Relaxed point defects in Ga4Sb2SnTe (I-4)

Each is one defect in a periodic cell, named by the atoms that it adds and removes. Nearby atoms may have rearranged, and its site needn't be the most stable one. Unless it was free, the lattice is the bulk crystal's, which may come from another functional.

One interstitial Sb atom (Ga24Sb13Sn6Te6, charge +1), relaxed in r2SCAN+rVV10:
49
Lattice="3.08 -9.24 -6.1057 3.08 9.24 -6.1057 9.24 -3.08 6.1057" pbc="T T T"
Sb 6.135 3.069 -9.173
Te 9.242 0.026 -9.122
Sb 6.296 -3.051 -8.998
Ga 4.63 -4.546 -7.576
Ga 4.587 1.691 -7.509
Ga 7.702 -1.428 -7.399
Sn 6.126 -6.139 -6.183
Sb 3.072 -9.187 -6.087
Sb 9.287 -3.008 -6.001
Sn 6.041 0.181 -5.906
Ga 4.5 4.78 -4.753
Ga 7.741 -4.725 -4.71
Ga 8.092 1.376 -4.685
Ga 4.641 -7.621 -4.643
Ga 10.981 -1.593 -4.57
Ga 4.491 -1.495 -4.609
Ga 14.09 -4.618 -4.468
Sb 5.263 2.425 -3.827
Sb 9.253 -6.166 -3.085
Te 6.11 -3.135 -3.125
Sb 9.352 -0.253 -3.05
Sb 2.746 -0.201 -3.092
Te 12.212 2.976 -3.066
Te 12.445 -3.153 -2.953
Te 7.562 2.734 -2.371
Ga 4.234 1.36 -1.621
Ga 10.803 -10.674 -1.482
Ga 7.774 -7.648 -1.476
Ga 4.491 -4.619 -1.492
Ga 10.669 -4.613 -1.473
Ga 7.612 -1.552 -1.492
Ga 10.463 1.592 -1.532
Ga 1.38 -1.64 -1.432
Ga 8.095 5.06 -1.292
Sb 6.184 -6.097 -0.091
Sn 9.169 -3.036 -0.051
Sb 6.043 0.086 -0.108
Sb 12.124 0.154 -0.071
Sn 9.234 -9.227 -0.01
Sb 12.259 -6.14 -0.019
Sn 3.063 -3.026 -0.01
Sn 9.359 3.246 0.215
Ga 10.789 -7.766 1.447
Ga 7.723 -4.586 1.442
Ga 10.744 -1.561 1.397
Ga 4.649 -1.544 1.422
Ga 7.649 1.636 1.365
Sb 6.317 -2.913 2.97
Te 9.266 0.083 2.996

One interstitial Sb atom (Ga24Sb13Sn6Te6, charge +3), relaxed in r2SCAN+rVV10:
49
Lattice="3.08 -9.24 -6.1057 3.08 9.24 -6.1057 9.24 -3.08 6.1057" pbc="T T T"
Sb 6.156 -0.001 -12.194
Sb 6.147 3.084 -9.15
Sb 6.19 -3.084 -9.11
Ga 4.694 -4.604 -7.556
Ga 7.704 -1.545 -7.563
Ga 4.71 1.499 -7.593
Sn 6.111 -6.208 -6.098
Sb 9.248 -3.096 -6.101
Sn 6.204 -0.015 -6.106
Sb 3.122 3.06 -6.128
Sb 9.22 3.081 -6.087
Sn 6.163 6.145 -6.09
Ga 7.671 -4.673 -4.708
Ga 4.604 -1.5 -4.71
Ga 10.828 -1.549 -4.675
Ga 4.574 -7.666 -4.605
Ga 13.959 -4.711 -4.609
Ga 7.692 1.513 -4.626
Ga 4.588 4.708 -4.613
Ga 10.572 -7.437 -4.549
Te 6.051 -3.185 -3.151
Te 6.178 -9.237 -3.068
Te 12.364 -3.114 -3.082
Sb 9.314 0.025 -3.102
Te 6.147 3.079 -3.059
Sb 9.084 -6.032 -2.95
Sb 3.213 -0.111 -2.951
Sb 9.226 6.158 -3.002
Ga 7.623 -1.683 -1.643
Ga 10.928 1.723 -1.617
Ga 10.788 -4.619 -1.494
Ga 4.584 1.58 -1.457
Ga 7.702 4.615 -1.483
Ga 10.686 -10.828 -1.391
Ga 7.692 -7.7 -1.421
Ga 4.523 -4.675 -1.415
Ga 1.609 -1.507 -1.378
Sn 9.238 -9.197 0.002
Sb 12.319 -6.171 -0.037
Sn 9.239 -3.119 -0.02
Sb 6.14 0 -0.001
Sb 9.238 0.01 -0.005
Sn 9.26 3.13 -0.006
Ga 10.84 -7.762 1.438
Ga 7.604 -4.519 1.465
Ga 4.637 -1.636 1.502
Ga 10.953 -1.786 1.565
Te 9.378 -6.009 2.933
Te 9.195 0.004 3.099

One interstitial Sb atom (Ga24Sb13Sn6Te6, charge -1), loosely relaxed in r2SCAN+rVV10:
49
Lattice="3.08 -9.24 -6.1057 3.08 9.24 -6.1057 9.24 -3.08 6.1057" pbc="T T T"
Sb 6.231 -2.958 -9.263
Ga 4.735 1.529 -7.672
Ga 7.705 -1.518 -7.616
Ga 4.949 -4.316 -7.446
Sb 3.17 3.086 -6.269
Sn 6.153 -0.045 -6.159
Sb 9.206 -3.104 -6.103
Sb 9.139 3.134 -6.117
Sn 6.292 -6.042 -6.009
Sn 12.126 0.012 -6.039
Ga 4.566 -7.592 -4.805
Ga 13.862 -4.639 -4.759
Ga 4.727 -1.663 -4.688
Ga 7.663 1.472 -4.681
Ga 4.589 4.677 -4.708
Ga 10.652 -1.502 -4.577
Ga 7.832 -4.655 -4.478
Sb 3.184 -0.245 -3.168
Te 6.135 -9.167 -3.115
Sb 3.082 -6.155 -3.146
Te 12.312 -3.084 -3.087
Te 6.013 2.974 -3.108
Te 12.226 3.045 -3.1
Te 6.206 -3.123 -3
Sb 9.111 -0.03 -3.034
Sb 8.889 5.965 -3.027
Sb 9.263 -6.083 -2.886
Ga 4.316 1.508 -1.576
Ga 10.255 -10.884 -1.467
Ga 4.465 -4.599 -1.486
Ga 1.462 -1.49 -1.542
Ga 10.641 1.475 -1.47
Ga 7.664 -7.626 -1.434
Ga 7.553 4.423 -1.421
Ga 10.685 -4.476 -1.322
Ga 7.616 -1.42 -1.339
Sn 2.977 -3.014 -0.073
Sb 12.284 -6.164 -0.039
Sb 5.937 0.137 -0.038
Sn 9.172 3.004 0.043
Sn 9.151 -2.906 0.162
Ga 11.145 -1.711 1.311
Ga 10.745 -7.785 1.399
Ga 4.547 -1.585 1.428
Ga 7.566 -4.521 1.502
Ga 7.486 1.684 1.516
Sb 8.062 -0.654 2.384
Te 10.517 -0.408 3.558
Sb 9.1 -2.979 5.945

One interstitial Sb atom (Ga24Sb13Sn6Te6, charge -3), loosely relaxed in r2SCAN+rVV10:
49
Lattice="3.08 -9.24 -6.1057 3.08 9.24 -6.1057 9.24 -3.08 6.1057" pbc="T T T"
Sb 6.335 -3.031 -9.297
Ga 5.051 -4.507 -7.557
Ga 7.703 -1.467 -7.643
Ga 4.643 1.635 -7.564
Sb 3.246 -3.125 -6.241
Sn 6.184 0.048 -6.191
Sn 6.325 -6.222 -6.069
Sb 9.263 -3.014 -6.143
Sn 12.235 -0.03 -6.041
Sb 9.12 3.137 -6.033
Sn 11.387 -5.772 -5.228
Ga 4.591 -7.728 -4.77
Ga 13.847 -4.857 -4.794
Ga 4.669 4.651 -4.804
Ga 7.997 -4.831 -4.662
Ga 4.756 -1.587 -4.734
Ga 7.719 1.417 -4.605
Ga 10.697 -1.451 -4.525
Ga 10.227 -8.872 -3.34
Sb 3.143 -0.081 -3.327
Te 6.235 -3.286 -3.244
Te 6.262 -9.189 -3.109
Sb 3.13 -6.214 -3.122
Te 6.13 3.071 -3.135
Sb 9.25 6.034 -3.121
Te 12.362 -3.071 -3.041
Sb 9.334 -6.212 -2.879
Sb 9.306 0.15 -2.922
Ga 7.755 -1.66 -1.717
Ga 4.428 1.532 -1.717
Ga 1.63 -1.456 -1.637
Ga 10.541 -10.741 -1.548
Ga 4.546 -4.605 -1.53
Ga 7.781 4.557 -1.456
Ga 10.804 -4.589 -1.377
Ga 7.692 -7.58 -1.294
Ga 10.502 2.253 -1.297
Sb 6.031 -0.119 -0.462
Sb 12.26 0.179 -0.215
Sb 12.22 6.098 -0.152
Sn 3.107 -2.974 -0.098
Sn 9.254 -3.002 -0.041
Sb 8.518 0.69 0.523
Ga 10.944 -7.8 1.29
Ga 10.896 -1.482 1.286
Ga 7.782 -4.584 1.384
Ga 4.771 -1.571 1.399
Te 9.45 -6.164 2.817
Te 10.013 -0.465 3.588

One interstitial Sb atom (Ga24Sb13Sn6Te6, charge +2, atomic moments summing to 0.5 μB), relaxed in r2SCAN+rVV10:
49
Lattice="3.08 -9.24 -6.1057 3.08 9.24 -6.1057 9.24 -3.08 6.1057" pbc="T T T"
Sb 6.234 -3.1 -9.131
Te 9.218 0.018 -9.148
Ga 4.676 -4.588 -7.606
Ga 4.792 1.527 -7.59
Ga 7.701 -1.57 -7.528
Sn 6.093 -6.182 -6.144
Sb 9.272 -3.105 -6.081
Sn 6.225 -0.02 -6.082
Sb 3.237 3.049 -6.103
Sb 9.204 3.097 -6.089
Sn 6.162 6.143 -6.103
Ga 4.583 -7.661 -4.651
Ga 7.657 -4.677 -4.718
Ga 4.588 -1.506 -4.729
Ga 13.965 -4.716 -4.595
Ga 10.818 -1.536 -4.633
Ga 7.729 1.496 -4.593
Ga 4.676 4.67 -4.597
Te 6.049 -3.169 -3.179
Sb 3.077 -6.144 -3.1
Te 12.393 -3.094 -3.056
Sb 9.085 -6.027 -2.967
Sb 3.186 -0.123 -2.971
Sb 9.325 0.019 -3.033
Te 6.181 3.052 -3.012
Sb 9.196 6.17 -3.026
Ga 7.544 -1.629 -1.566
Ga 4.52 -4.663 -1.456
Ga 10.76 -4.581 -1.506
Ga 4.535 1.56 -1.466
Ga 10.988 1.68 -1.521
Ga 10.668 -10.834 -1.402
Ga 7.691 -7.68 -1.417
Ga 1.586 -1.538 -1.408
Ga 7.751 4.609 -1.448
Sb 12.308 -6.152 -0.086
Sn 9.217 -9.21 0.002
Sn 9.214 -3.089 -0.026
Sb 6.05 0.012 0.021
Sb 9.255 -0.011 0.045
Sn 9.278 3.097 0.032
Sb 12.309 6.145 -0.002
Ga 10.832 -7.743 1.394
Ga 7.602 -4.504 1.459
Ga 11.018 -1.777 1.491
Ga 4.57 -1.607 1.507
Ga 7.454 1.759 1.534
Te 9.355 -6.032 2.907
Te 9.166 0.003 3.091

One interstitial Sb atom (Ga24Sb13Sn6Te6, charge -2, atomic moments summing to 0.6 μB), loosely relaxed in r2SCAN+rVV10:
49
Lattice="3.08 -9.24 -6.1057 3.08 9.24 -6.1057 9.24 -3.08 6.1057" pbc="T T T"
Sb 6.275 -3.064 -9.229
Ga 7.669 -1.443 -7.642
Ga 4.656 1.672 -7.583
Ga 4.945 -4.533 -7.509
Sb 3.19 -3.086 -6.217
Sn 6.161 0.071 -6.176
Sn 6.293 -6.215 -6.069
Sb 9.238 -2.963 -6.146
Sn 12.265 0.044 -6.098
Sb 9.184 3.137 -6.081
Ga 4.647 4.7 -4.784
Ga 4.597 -7.721 -4.736
Ga 7.962 -4.788 -4.708
Ga 13.824 -4.8 -4.654
Ga 4.761 -1.594 -4.735
Ga 10.714 -1.38 -4.584
Ga 7.74 1.456 -4.643
Ga 10.188 -8.947 -3.318
Sb 3.162 -0.113 -3.283
Te 6.236 -3.286 -3.234
Te 6.127 3.099 -3.15
Te 6.256 -9.17 -3.088
Sb 3.14 -6.175 -3.116
Sb 9.48 -6.185 -3.102
Te 12.362 -3.013 -3.055
Sb 9.262 6.081 -3.091
Sb 9.261 0.124 -2.951
Ga 7.737 -1.667 -1.701
Ga 4.428 1.563 -1.711
Ga 1.616 -1.463 -1.582
Ga 4.554 -4.595 -1.497
Ga 10.793 -4.586 -1.452
Ga 7.686 4.657 -1.492
Ga 10.597 -10.796 -1.442
Ga 7.794 -7.49 -1.435
Ga 10.525 2.057 -1.315
Sb 6.002 -0.124 -0.459
Sb 12.264 0.158 -0.159
Sn 3.12 -2.961 -0.064
Sn 9.252 -3.037 -0.056
Sb 12.227 6.061 -0.053
Sb 8.523 0.512 0.541
Sn 8.53 3.287 0.597
Ga 10.916 -7.762 1.337
Ga 10.924 -1.571 1.298
Ga 7.766 -4.571 1.413
Ga 4.754 -1.535 1.434
Te 9.399 -6.154 2.89
Te 9.989 -0.534 3.602

One interstitial Sn atom (Ga24Sb12Sn7Te6, charge -2), relaxed in r2SCAN+rVV10:
49
Lattice="3.08 -9.24 -6.1057 3.08 9.24 -6.1057 9.24 -3.08 6.1057" pbc="T T T"
Sb 6.233 -2.982 -9.252
Ga 4.743 1.527 -7.705
Ga 7.704 -1.527 -7.615
Ga 4.925 -4.314 -7.423
Sn 6.135 -0.06 -6.172
Sb 9.186 -3.121 -6.085
Sn 12.153 -0.024 -6.071
Sb 9.145 3.097 -6.14
Sn 6.302 -6.014 -5.993
Ga 4.582 -7.599 -4.82
Ga 13.909 -4.66 -4.794
Ga 4.71 -1.704 -4.716
Ga 7.666 1.438 -4.698
Ga 4.588 4.661 -4.707
Ga 10.68 -1.519 -4.605
Ga 7.851 -4.688 -4.427
Sb 3.09 -6.152 -3.169
Sb 3.212 -0.241 -3.194
Te 6.133 -9.179 -3.123
Te 12.364 -3.086 -3.142
Sb 9.118 -0.061 -3.054
Te 6.007 2.941 -3.118
Te 12.223 3.031 -3.113
Te 6.195 -3.123 -2.988
Sb 8.846 5.958 -3.002
Sb 9.328 -6.06 -2.839
Te 1.317 2.684 -2.552
Ga 1.501 -1.502 -1.58
Ga 4.281 1.519 -1.564
Ga 10.298 -10.932 -1.478
Ga 7.703 -7.643 -1.462
Ga 4.469 -4.616 -1.484
Ga 10.615 1.475 -1.482
Ga 7.522 4.415 -1.415
Ga 10.624 -4.272 -1.254
Ga 7.558 -1.364 -1.341
Sb 12.408 0.003 -0.193
Sb 12.231 -6.132 -0.082
Sn 2.984 -3.025 -0.071
Sb 5.923 0.205 -0.006
Sn 9.16 3.014 0.039
Sn 8.984 -2.727 0.354
Ga 11.157 -1.695 1.314
Ga 10.752 -7.79 1.364
Ga 4.568 -1.577 1.412
Ga 7.507 -4.549 1.531
Ga 7.557 1.658 1.577
Sn 8.067 -0.701 2.394
Sb 9.143 -3.009 5.927

One interstitial Sn atom (Ga24Sb12Sn7Te6, charge -4), loosely relaxed in r2SCAN+rVV10:
49
Lattice="3.08 -9.24 -6.1057 3.08 9.24 -6.1057 9.24 -3.08 6.1057" pbc="T T T"
Sb 6.356 -3.131 -9.127
Ga 4.754 1.511 -7.727
Ga 7.806 -1.581 -7.576
Ga 4.758 -4.333 -7.406
Ga 13.218 -2.157 -7.169
Sn 6.192 -0.069 -6.218
Sb 9.197 2.956 -6.247
Sn 6.222 -6 -6.056
Sb 9.373 -3.023 -6.036
Ga 4.668 -7.624 -4.712
Ga 14.096 -4.84 -4.673
Ga 4.686 -1.605 -4.739
Ga 7.64 1.445 -4.689
Ga 4.629 4.577 -4.744
Ga 7.919 -4.697 -4.589
Ga 10.718 -1.311 -4.576
Sb 8.288 5.353 -3.603
Sb 3.104 -0.128 -3.284
Te 12.458 -3.045 -3.246
Te 6.231 -9.231 -3.112
Sb 3.135 -6.121 -3.142
Te 6.198 -3.115 -3.076
Te 6.071 2.996 -3.132
Te 12.211 3.085 -3.111
Sb 9.12 0.015 -2.995
Sb 9.365 -6.04 -2.915
Ga 4.231 1.659 -1.747
Ga 1.546 -1.497 -1.625
Ga 7.827 -7.681 -1.531
Ga 4.546 -4.615 -1.46
Ga 7.474 -1.334 -1.398
Ga 10.615 1.564 -1.427
Ga 10.549 -4.059 -1.342
Ga 8.517 5.239 -0.991
Sb 12.376 -0.022 -0.225
Sb 5.81 0.286 -0.181
Sb 12.166 -5.982 -0.09
Sn 2.991 -3.019 -0.098
Sn 9.248 -9.207 0.011
Sb 0.055 -0.025 -0.021
Sn 9.172 2.976 0.217
Sn 8.777 -2.641 0.431
Ga 4.64 -1.541 1.338
Ga 10.944 -1.549 1.331
Ga 10.818 -7.708 1.403
Ga 7.49 -4.674 1.434
Ga 7.476 1.402 1.624
Sn 7.533 -1.101 2.631
Te 10.144 -0.382 3.6

One interstitial Sn atom (Ga24Sb12Sn7Te6, charge +1, atomic moments summing to 0.5 μB), relaxed in r2SCAN+rVV10:
49
Lattice="3.08 -9.24 -6.1057 3.08 9.24 -6.1057 9.24 -3.08 6.1057" pbc="T T T"
Sb 6.198 -3.089 -9.147
Ga 4.693 -4.614 -7.589
Ga 7.695 -1.558 -7.574
Ga 4.738 1.544 -7.613
Sn 6.152 -6.207 -6.156
Sb 9.251 -3.082 -6.099
Sn 6.199 -0.01 -6.137
Sn 12.3 0.018 -6.095
Sb 3.158 3.02 -6.101
Sb 9.203 3.085 -6.091
Sn 6.165 6.131 -6.094
Ga 4.605 -1.513 -4.75
Ga 4.606 -7.657 -4.664
Ga 7.665 -4.664 -4.724
Ga 13.936 -4.692 -4.62
Ga 10.762 -1.485 -4.643
Ga 7.713 1.477 -4.637
Ga 4.61 4.675 -4.633
Ga 10.533 -7.427 -4.508
Te 6.021 -3.189 -3.198
Te 6.183 -9.228 -3.073
Sb 3.074 -6.157 -3.113
Te 12.347 -3.074 -3.078
Te 6.183 3.074 -3.06
Sb 3.27 -0.126 -2.961
Sb 9.27 0.031 -3.043
Sb 9.227 6.154 -3.027
Sb 9.071 -5.974 -2.939
Ga 7.602 -1.676 -1.608
Ga 4.513 -4.679 -1.46
Ga 10.76 -4.558 -1.465
Ga 4.64 1.551 -1.458
Ga 10.902 1.678 -1.502
Ga 7.74 4.628 -1.453
Ga 10.673 -10.844 -1.38
Ga 7.713 -7.675 -1.416
Ga 1.635 -1.53 -1.422
Sb 12.315 -6.162 -0.089
Sn 9.224 -3.078 0.021
Sb 0.018 -0.023 -0.008
Sb 6.152 -0.001 0.033
Sn 9.228 3.113 0.05
Sn 9.227 -0.02 0.124
Ga 10.828 -7.737 1.399
Ga 7.625 -4.537 1.457
Ga 4.635 -1.627 1.483
Ga 10.984 -1.792 1.601
Te 9.356 -6.052 2.94
Te 9.151 -0.007 3.129

One interstitial Sn atom (Ga24Sb12Sn7Te6, charge -1, atomic moments summing to 0.6 μB), loosely relaxed in r2SCAN+rVV10:
49
Lattice="3.08 -9.24 -6.1057 3.08 9.24 -6.1057 9.24 -3.08 6.1057" pbc="T T T"
Sb 6.25 -2.958 -9.246
Ga 7.693 -1.49 -7.606
Ga 4.691 1.553 -7.634
Ga 4.953 -4.264 -7.41
Sb 9.153 3.086 -6.155
Sb 9.187 -3.081 -6.088
Sn 6.128 -0.031 -6.148
Sn 12.205 -0.04 -6.14
Sn 6.28 -6.002 -5.949
Ga 4.549 -7.596 -4.8
Ga 13.861 -4.641 -4.711
Ga 7.669 1.459 -4.687
Ga 4.593 4.66 -4.693
Ga 4.725 -1.634 -4.641
Ga 10.712 -1.491 -4.615
Ga 7.876 -4.667 -4.438
Te 6.134 -9.175 -3.13
Sb 3.061 -6.169 -3.132
Te 12.296 -3.079 -3.052
Sb 3.148 -0.231 -3.134
Sb 9.137 -0.032 -3.058
Te 6.001 2.949 -3.101
Te 12.226 3.023 -3.144
Sb 8.845 5.949 -3.061
Te 6.21 -3.139 -2.985
Sb 9.345 -6.144 -2.903
Te 1.33 2.703 -2.466
Ga 10.335 -10.981 -1.554
Ga 4.257 1.551 -1.552
Ga 7.697 -7.663 -1.473
Ga 4.469 -4.623 -1.486
Ga 1.448 -1.543 -1.542
Ga 10.619 1.516 -1.496
Ga 7.584 -1.389 -1.375
Ga 7.5 4.463 -1.434
Ga 10.644 -4.459 -1.274
Sn 2.984 -3.037 -0.071
Sb 12.347 0.031 -0.141
Sb 5.924 0.177 -0.067
Sb 12.285 -6.119 0.005
Sn 9.176 3.086 -0.006
Sn 9.051 -2.854 0.218
Ga 10.76 -7.812 1.366
Ga 11.091 -1.676 1.366
Ga 4.564 -1.567 1.389
Ga 7.589 1.637 1.429
Ga 7.512 -4.56 1.493
Sn 8.16 -0.694 2.346
Sb 9.108 -3.024 5.965

One interstitial Sn atom (Ga24Sb12Sn7Te6, charge -3, atomic moments summing to 0.5 μB), relaxed in r2SCAN+rVV10:
49
Lattice="3.08 -9.24 -6.1057 3.08 9.24 -6.1057 9.24 -3.08 6.1057" pbc="T T T"
Sb 6.166 -0.022 -12.181
Sb 6.338 -3.076 -9.122
Ga 7.785 -1.532 -7.56
Ga 4.691 1.539 -7.639
Ga 4.814 -4.348 -7.422
Ga 13.225 -2.154 -7.23
Sn 6.187 -0.02 -6.179
Sn 6.222 -6.035 -6.027
Sb 9.36 -2.995 -6.05
Ga 4.638 -7.627 -4.679
Ga 4.701 -1.559 -4.689
Ga 7.625 1.521 -4.667
Ga 4.616 4.616 -4.712
Ga 14.002 -4.793 -4.599
Ga 7.919 -4.675 -4.613
Ga 10.703 -1.288 -4.576
Sb 8.313 5.358 -3.656
Sb 3.063 -0.138 -3.237
Te 6.231 -9.231 -3.111
Sb 3.1 -6.147 -3.102
Te 6.208 -3.128 -3.086
Te 12.334 -3.035 -3.118
Te 6.05 3.046 -3.088
Te 12.223 3.092 -3.131
Sb 9.348 -6.123 -2.988
Sb 9.117 0.079 -3.004
Ga 4.232 1.649 -1.741
Ga 1.501 -1.509 -1.573
Ga 7.788 -7.685 -1.516
Ga 4.531 -4.609 -1.467
Ga 10.615 -4.377 -1.356
Ga 7.534 -1.369 -1.43
Ga 10.63 1.608 -1.443
Ga 8.488 5.285 -1.035
Sb 12.331 0.031 -0.16
Sb 5.842 0.24 -0.226
Sb 6.122 -6.242 -0.131
Sn 2.98 -3.02 -0.094
Sn 9.253 -9.212 -0.025
Sb 12.248 -6.043 -0.024
Sn 8.984 -2.83 0.176
Sn 9.176 3.041 0.159
Ga 4.64 -1.541 1.318
Ga 10.806 -7.741 1.422
Ga 7.532 -4.619 1.416
Ga 10.92 -1.551 1.363
Ga 7.546 1.406 1.493
Sn 7.595 -1.088 2.579
Te 10.166 -0.408 3.636

Te in place of one Ga atom (Ga23Sb12Sn6Te7, charge +1), relaxed in r2SCAN+rVV10:
48
Lattice="3.08 -9.24 -6.1057 3.08 9.24 -6.1057 9.24 -3.08 6.1057" pbc="T T T"
Sb 6.185 -3.048 -9.173
Te 9.664 -0.361 -8.928
Ga 4.597 -4.529 -7.627
Ga 7.73 -1.59 -7.556
Ga 4.67 1.564 -7.56
Sn 6.146 -6.044 -6.196
Sn 6.224 0.013 -6.176
Sb 9.206 -3.168 -6.063
Sn 6.142 6.172 -6.067
Sn 12.341 -0.015 -6.026
Ga 4.629 -1.451 -4.708
Ga 10.736 -1.527 -4.661
Ga 7.709 1.503 -4.652
Ga 13.861 -4.686 -4.644
Ga 4.59 4.659 -4.633
Te 4.435 -7.663 -4.513
Ga 7.697 -4.722 -4.547
Te 12.333 -3.072 -3.074
Te 6.16 -3.037 -3.063
Sb 3.085 -0.002 -3.1
Sb 9.253 0.013 -3.09
Sb 9.283 6.055 -3.088
Sb 9.237 -6.204 -3.006
Sb 2.892 -5.866 -2.952
Te 6.128 3.058 -3.027
Ga 10.61 -10.707 -1.577
Ga 10.702 -4.59 -1.487
Ga 1.634 -1.511 -1.472
Ga 7.768 -1.474 -1.479
Ga 10.722 1.508 -1.464
Ga 7.807 -7.722 -1.367
Ga 4.621 -4.569 -1.402
Ga 4.517 1.471 -1.434
Ga 7.742 4.621 -1.447
Sb 12.139 6.134 -0.196
Sb 6.173 -6.169 -0.011
Sb 12.297 -6.095 -0.037
Sn 9.218 -3.059 -0.03
Sb 6.167 0.001 -0.009
Sb 12.318 0.001 -0.006
Sn 9.239 3.064 -0.018
Ga 10.74 -7.627 1.406
Ga 7.732 -4.597 1.441
Ga 4.772 -1.708 1.421
Ga 10.794 -1.605 1.427
Ga 7.666 1.611 1.455
Te 9.24 0.003 3.009
Te 9.23 -6.132 3.063

Sb in place of one Sn atom (Ga64Sb33Sn15Te16, charge +1), relaxed in r2SCAN+rVV10:
128
Lattice="0 -12.3201 -12.2115 -12.3201 0 -12.2115 12.3201 0 -12.2115" pbc="T T T"
Ga -1.521 -10.714 -32.008
Sn 6.155 -12.318 -30.524
Sb -3.094 -9.238 -30.504
Ga -4.614 -10.839 -29.064
Ga -1.56 -7.643 -29.07
Ga 1.588 -10.813 -29.048
Sb -3.075 -12.298 -27.465
Te -0.006 -9.249 -27.485
Sb -3.079 -6.156 -27.466
Ga -7.764 -10.799 -25.868
Ga -1.595 -10.786 -25.866
Ga 4.552 -10.793 -25.887
Ga -4.565 -7.679 -25.878
Ga 1.608 -7.681 -25.879
Ga -1.597 -4.634 -25.869
Sb -0.004 -12.318 -24.424
Sn -9.242 -9.239 -24.408
Sn -3.089 -9.235 -24.414
Sn 3.075 -9.244 -24.418
Sn 9.24 -9.239 -24.416
Sb -0.002 -6.162 -24.426
Sn -3.086 -3.082 -24.409
Sn 3.075 -3.082 -24.416
Ga -10.802 -10.74 -22.977
Ga -4.647 -10.729 -22.973
Ga 1.523 -10.732 -22.971
Ga 7.674 -10.719 -22.973
Ga -7.685 -7.754 -22.962
Ga -1.517 -7.759 -22.973
Ga 4.637 -7.754 -22.977
Ga -4.638 -4.574 -22.964
Ga 1.523 -4.569 -22.964
Ga -1.52 -1.587 -22.979
Te -3.081 -12.318 -21.37
Sb -12.301 -9.247 -21.371
Sb -6.161 -9.239 -21.367
Sb 0.008 -9.237 -21.37
Sb 6.156 -9.24 -21.371
Te -3.076 -6.167 -21.368
Te 3.086 -6.158 -21.369
Te 9.242 -6.163 -21.368
Sb -6.154 -3.083 -21.367
Sb -0.017 -3.077 -21.375
Te -3.068 -0.002 -21.367
Te 3.069 -0.001 -21.363
Ga -7.643 -10.764 -19.774
Ga -1.477 -10.757 -19.773
Ga 4.684 -10.759 -19.769
Ga -10.845 -7.71 -19.774
Ga -4.682 -7.72 -19.766
Ga 1.485 -7.711 -19.772
Ga 7.64 -7.719 -19.778
Ga -7.639 -4.598 -19.766
Ga -1.477 -4.607 -19.775
Ga 4.676 -4.595 -19.774
Ga -4.678 -1.551 -19.774
Ga 1.512 -1.601 -19.797
Sb -9.249 -9.241 -18.338
Sb -3.079 -9.24 -18.319
Sb 3.078 -9.239 -18.321
Sn -6.163 -6.161 -18.311
Sn 0.002 -6.157 -18.311
Sn 6.155 -6.16 -18.308
Sn 12.313 -6.161 -18.312
Sb -3.078 -3.082 -18.34
Sb 3.086 -3.077 -18.294
Sb 9.233 -3.078 -18.32
Sn -6.16 -0.002 -18.311
Sb -0.009 -0.001 -18.322
Ga -4.605 -10.833 -16.867
Ga 1.563 -10.838 -16.864
Ga -7.728 -7.652 -16.862
Ga -1.558 -7.643 -16.867
Ga 4.591 -7.64 -16.864
Ga -10.76 -4.683 -16.867
Ga -4.595 -4.674 -16.864
Ga 1.554 -4.673 -16.859
Ga 7.722 -4.681 -16.866
Ga -7.714 -1.492 -16.864
Ga 4.612 -1.482 -16.852
Ga -1.601 -1.512 -16.833
Sb -3.08 -12.314 -15.262
Te -6.161 -9.241 -15.267
Te 0.008 -9.236 -15.264
Te 6.152 -9.237 -15.26
Sb -9.238 -6.158 -15.263
Sb -3.077 -6.16 -15.265
Sb 3.079 -6.153 -15.256
Te -12.316 -3.083 -15.265
Te -6.154 -3.082 -15.266
Te 0.004 -3.067 -15.272
Te 6.171 -3.08 -15.259
Sb -9.232 0.001 -15.264
Sb 3.07 -0.021 -15.257
Ga -1.597 -10.791 -13.666
Ga -4.56 -7.681 -13.667
Ga 1.601 -7.678 -13.657
Ga -7.758 -4.635 -13.664
Ga -1.608 -4.635 -13.667
Ga 4.563 -4.632 -13.665
Ga -10.715 -1.521 -13.669
Ga -4.558 -1.524 -13.672
Ga 1.589 -1.527 -13.652
Ga 7.765 -1.513 -13.658
Sb -6.162 -6.163 -12.219
Sb -0.007 -6.164 -12.213
Sb 6.154 -6.161 -12.211
Sn -3.083 -3.078 -12.206
Sn 3.079 -3.085 -12.201
Sb -6.165 -0.004 -12.215
Sb 6.153 0 -12.218
Ga -4.64 -4.574 -10.764
Ga 1.512 -4.569 -10.761
Ga -7.681 -1.608 -10.757
Ga -1.524 -1.593 -10.763
Ga 4.644 -1.6 -10.76
Ga -1.524 -7.76 -10.749
Te 3.079 -6.156 -9.156
Sb -6.155 -3.083 -9.158
Sb -0.003 -3.079 -9.159
Te 3.088 -0.004 -9.157
Ga -1.485 -4.599 -7.559
Ga -4.687 -1.556 -7.561
Ga 1.48 -1.56 -7.561
Sb 3.077 -3.081 -6.106
Sn -0.002 -0.001 -6.1
Ga -1.564 -1.487 -4.65
Sb -0.001 -0.002 -0.014
